Relaxed structures: AgAlO2

One point defect at a time was put into AgAlO2: O interstitial; Ag interstitial. The perfect cell has 32 atoms. Its lattice was held, and the atoms relaxed.

AgAlO2 (I-42d), relaxed in r2SCAN+D3(BJ)-ATM:
{"group": "I-42d", "cell": {"a": 4.971, "c": 8.123}, "sites": [["Ag", "4a", 0, 0, 0], ["Al", "4b", 0, 0, 0.5], ["O", "8d", 0.1437, 0.75, 0.625]]}

A neutral O interstitial in AgAlO2 (I-42d), 32-atom cell, relaxed in r2SCAN:
33
Lattice="4.9812 -4.9812 0 -4.9812 -4.9812 0 0 4.9812 -8.1578" pbc="T T T"
Al -2.498 -2.431 -8.132
O -1.775 1.011 -7.483
O -1.805 -3.741 -7.183
O 1.874 -1.328 -7.098
O -3.23 -1.24 -7.015
Ag 0.018 -2.536 -6.219
Al 2.504 0.002 -6.143
Ag 0.199 2.56 -6.099
Al -2.327 0.107 -6.046
O 1.259 -4.285 -5.066
O -1.245 -0.966 -5.099
O 3.736 -0.691 -5.099
O 1.231 0.696 -5.131
O -1.245 1.522 -5.099
Al -0.163 0.107 -4.151
Al -0.013 -4.979 -4.055
Ag 2.292 -2.421 -4.098
Ag -2.508 -2.536 -3.978
O 0.739 -1.24 -3.182
O 0.617 -6.309 -3.099
O -0.686 -3.741 -3.014
O 4.266 -3.97 -2.715
Al 0.007 -2.431 -2.065
Al -0.07 -7.494 -1.99
Ag 2.327 -5.022 -2.04
Ag -2.576 -4.945 -2.014
O -1.276 -6.688 -0.998
O -3.736 -3.118 -1.02
O 1.245 -3.104 -1.02
O -1.215 -1.707 -1.041
Ag 0.164 -5.022 0
Ag -4.895 -4.945 -0.025
Al -2.42 -2.512 -0.049

A neutral O interstitial in AgAlO2 (I-42d), 32-atom cell, relaxed in PBEsol:
33
Lattice="4.9276 -4.9276 0 -4.9276 -4.9276 0 0 4.9276 -8.2554" pbc="T T T"
Al -2.472 -2.401 -8.233
Ag 0.179 -0.045 -8.216
O -1.725 0.993 -7.57
O -1.747 -3.698 -7.276
O 1.837 -1.313 -7.188
O -3.216 -1.226 -7.094
Ag 0.023 -2.504 -6.314
Al 2.485 0.008 -6.219
Ag 0.205 2.535 -6.158
Al -2.295 0.11 -6.118
O -1.232 -0.992 -5.16
O 3.696 -0.717 -5.16
O 1.232 0.711 -5.183
O -1.232 1.497 -5.16
O 1.231 -4.216 -5.137
Ag 2.259 -2.392 -4.161
Al -0.168 0.11 -4.201
Al -0.021 -4.919 -4.1
Ag -2.487 -2.504 -4.005
O 0.752 -1.226 -3.225
O 0.627 -6.241 -3.131
O -0.717 -3.698 -3.043
O 4.189 -3.935 -2.75
Ag 2.284 -4.972 -2.104
Al 0.008 -2.401 -2.087
Al -0.079 -7.414 -2.01
Ag -2.57 -4.899 -2.046
O -1.267 -6.575 -1.014
O -3.696 -3.115 -1.032
O 1.232 -3.101 -1.032
O -1.197 -1.648 -1.049
Al -2.385 -2.486 -0.054
Ag -4.821 -4.899 -0.018

A neutral O interstitial in AgAlO2 (I-42d), 32-atom cell, relaxed in r2SCAN+D3(BJ)-ATM:
33
Lattice="4.9709 -4.9709 0 -4.9709 -4.9709 0 0 4.9709 -8.1231" pbc="T T T"
Al -2.491 -2.425 -8.098
Ag 0.17 -0.043 -8.119
O -1.765 1.006 -7.457
O -1.797 -3.734 -7.154
O 1.867 -1.328 -7.064
O -3.224 -1.236 -6.986
Ag 0.018 -2.534 -6.193
Al 2.499 0.002 -6.115
Ag 0.197 2.556 -6.078
Al -2.321 0.108 -6.022
O -1.243 -0.968 -5.077
O 3.728 -0.695 -5.077
O 1.229 0.698 -5.107
O -1.243 1.518 -5.077
O 1.256 -4.273 -5.047
Ag 2.289 -2.415 -4.076
Al -0.164 0.108 -4.132
Al -0.013 -4.968 -4.038
Ag -2.503 -2.534 -3.961
O 0.739 -1.236 -3.168
O 0.618 -6.299 -3.09
O -0.688 -3.734 -3
O 4.251 -3.965 -2.697
Al 0.006 -2.425 -2.056
Al -0.072 -7.478 -1.982
Ag 2.316 -5.014 -2.035
Ag -2.572 -4.934 -2.007
O -1.273 -6.667 -0.996
O -3.728 -3.112 -1.015
O 1.243 -3.1 -1.015
O -1.212 -1.696 -1.035
Ag -4.884 -4.934 -0.023
Al -2.414 -2.507 -0.049

A neutral Ag interstitial in AgAlO2 (I-42d), 32-atom cell, relaxed in r2SCAN (doubtful: the result may have an error that comes from the set-up or the analysis):
33
Lattice="4.9812 -4.9812 0 -4.9812 -4.9812 0 0 4.9812 -8.1578" pbc="T T T"
Ag 0.007 -0.111 -8.082
Al -2.485 2.38 -8.084
Al 2.498 2.379 -8.079
O 1.789 -1.364 -7.061
O -1.779 1.14 -7.065
O -3.106 -1.371 -7.005
O 3.123 1.144 -7.01
Ag 0.007 -5.102 -6.86
Ag 0.008 -2.475 -6.018
Al -2.405 -0.104 -6.012
Al 2.419 -0.118 -6.013
Ag 0.003 2.242 -6.017
O 1.315 -4.406 -4.97
O -1.219 -0.824 -4.982
O 3.679 -0.797 -4.969
O 1.238 0.604 -4.979
Al 0.006 -5.091 -4.012
Ag -2.483 -2.599 -4.001
Ag 2.497 -2.601 -4.004
Al 0.008 -0.111 -3.993
O 0.72 -6.32 -3.025
O -0.707 -3.862 -3.024
O 4.302 -3.783 -3.037
O 0.694 -1.419 -3.035
Al -0.001 -7.503 -1.994
Ag -2.354 -5.094 -1.988
Ag 2.365 -5.088 -1.991
Al 0.014 -2.679 -1.992
Ag 0.003 -0.108 -1.144
O -3.718 -3.224 -0.998
O -1.251 -1.977 -0.996
O -1.246 -6.875 -0.943
O 1.259 -3.308 -0.942

A neutral Ag interstitial in AgAlO2 (I-42d), 32-atom cell, relaxed in PBEsol (doubtful: the result may have an error that comes from the set-up or the analysis):
33
Lattice="4.9276 -4.9276 0 -4.9276 -4.9276 0 0 4.9276 -8.2554" pbc="T T T"
Ag 0.007 -0.11 -8.178
Al -2.458 2.355 -8.183
Al 2.471 2.353 -8.173
O 1.736 -1.348 -7.154
O -1.725 1.128 -7.156
O -1.815 -3.791 -7.082
O -3.097 -1.359 -7.079
Ag 0.006 -5.043 -6.952
Ag 0.015 -2.446 -6.072
Al -2.366 -0.1 -6.082
Al 2.379 -0.12 -6.082
Ag -0.004 2.22 -6.071
O 1.306 -4.321 -5.041
O -1.205 -0.845 -5.027
O 3.635 -0.826 -5.04
O 1.222 0.626 -5.025
Al 0.007 -5.037 -4.082
Ag -2.455 -2.572 -4.051
Ag 2.47 -2.574 -4.05
Al 0.008 -0.11 -4.019
O 0.742 -6.251 -3.076
O -0.729 -3.824 -3.074
O 4.219 -3.738 -3.061
O 0.723 -1.409 -3.06
Al -0.003 -7.409 -2.02
Ag -2.327 -5.046 -2.029
Ag 2.339 -5.027 -2.031
Al 0.016 -2.664 -2.018
Ag 0.005 -0.108 -1.149
O -3.673 -3.213 -1.021
O -1.241 -1.932 -1.02
O -1.232 -6.768 -0.946
O 1.244 -3.307 -0.945

A neutral Ag interstitial in AgAlO2 (I-42d), 32-atom cell, relaxed in r2SCAN+D3(BJ)-ATM (doubtful: the result may have an error that comes from the set-up or the analysis):
33
Lattice="4.9709 -4.9709 0 -4.9709 -4.9709 0 0 4.9709 -8.1231" pbc="T T T"
Ag 0.007 -0.111 -8.047
Al -2.479 2.375 -8.049
Al 2.493 2.374 -8.045
O -3.104 -1.367 -6.977
O 1.782 -1.36 -7.033
O -1.77 1.138 -7.034
O 3.119 1.143 -6.977
Ag 0.005 -5.09 -6.83
Ag 0.009 -2.469 -5.99
Al -2.4 -0.103 -5.987
Al 2.413 -0.118 -5.986
Ag 0.002 2.242 -5.987
O -1.22 -0.827 -4.958
O 1.234 0.606 -4.957
O 1.313 -4.391 -4.947
O 3.669 -0.801 -4.944
Al 0.007 -5.081 -3.995
Ag -2.478 -2.596 -3.986
Ag 2.491 -2.597 -3.986
Al 0.007 -0.111 -3.976
O 0.724 -6.307 -3.014
O -0.71 -3.854 -3.012
O 4.288 -3.773 -3.027
O 0.697 -1.418 -3.025
Al 0 -7.487 -1.986
Ag -2.35 -5.085 -1.981
Ag 2.363 -5.078 -1.983
Al 0.014 -2.675 -1.984
Ag 0.006 -0.108 -1.141
O -3.708 -3.221 -0.995
O -1.247 -1.968 -0.992
O -1.242 -6.858 -0.938
O 1.256 -3.306 -0.937
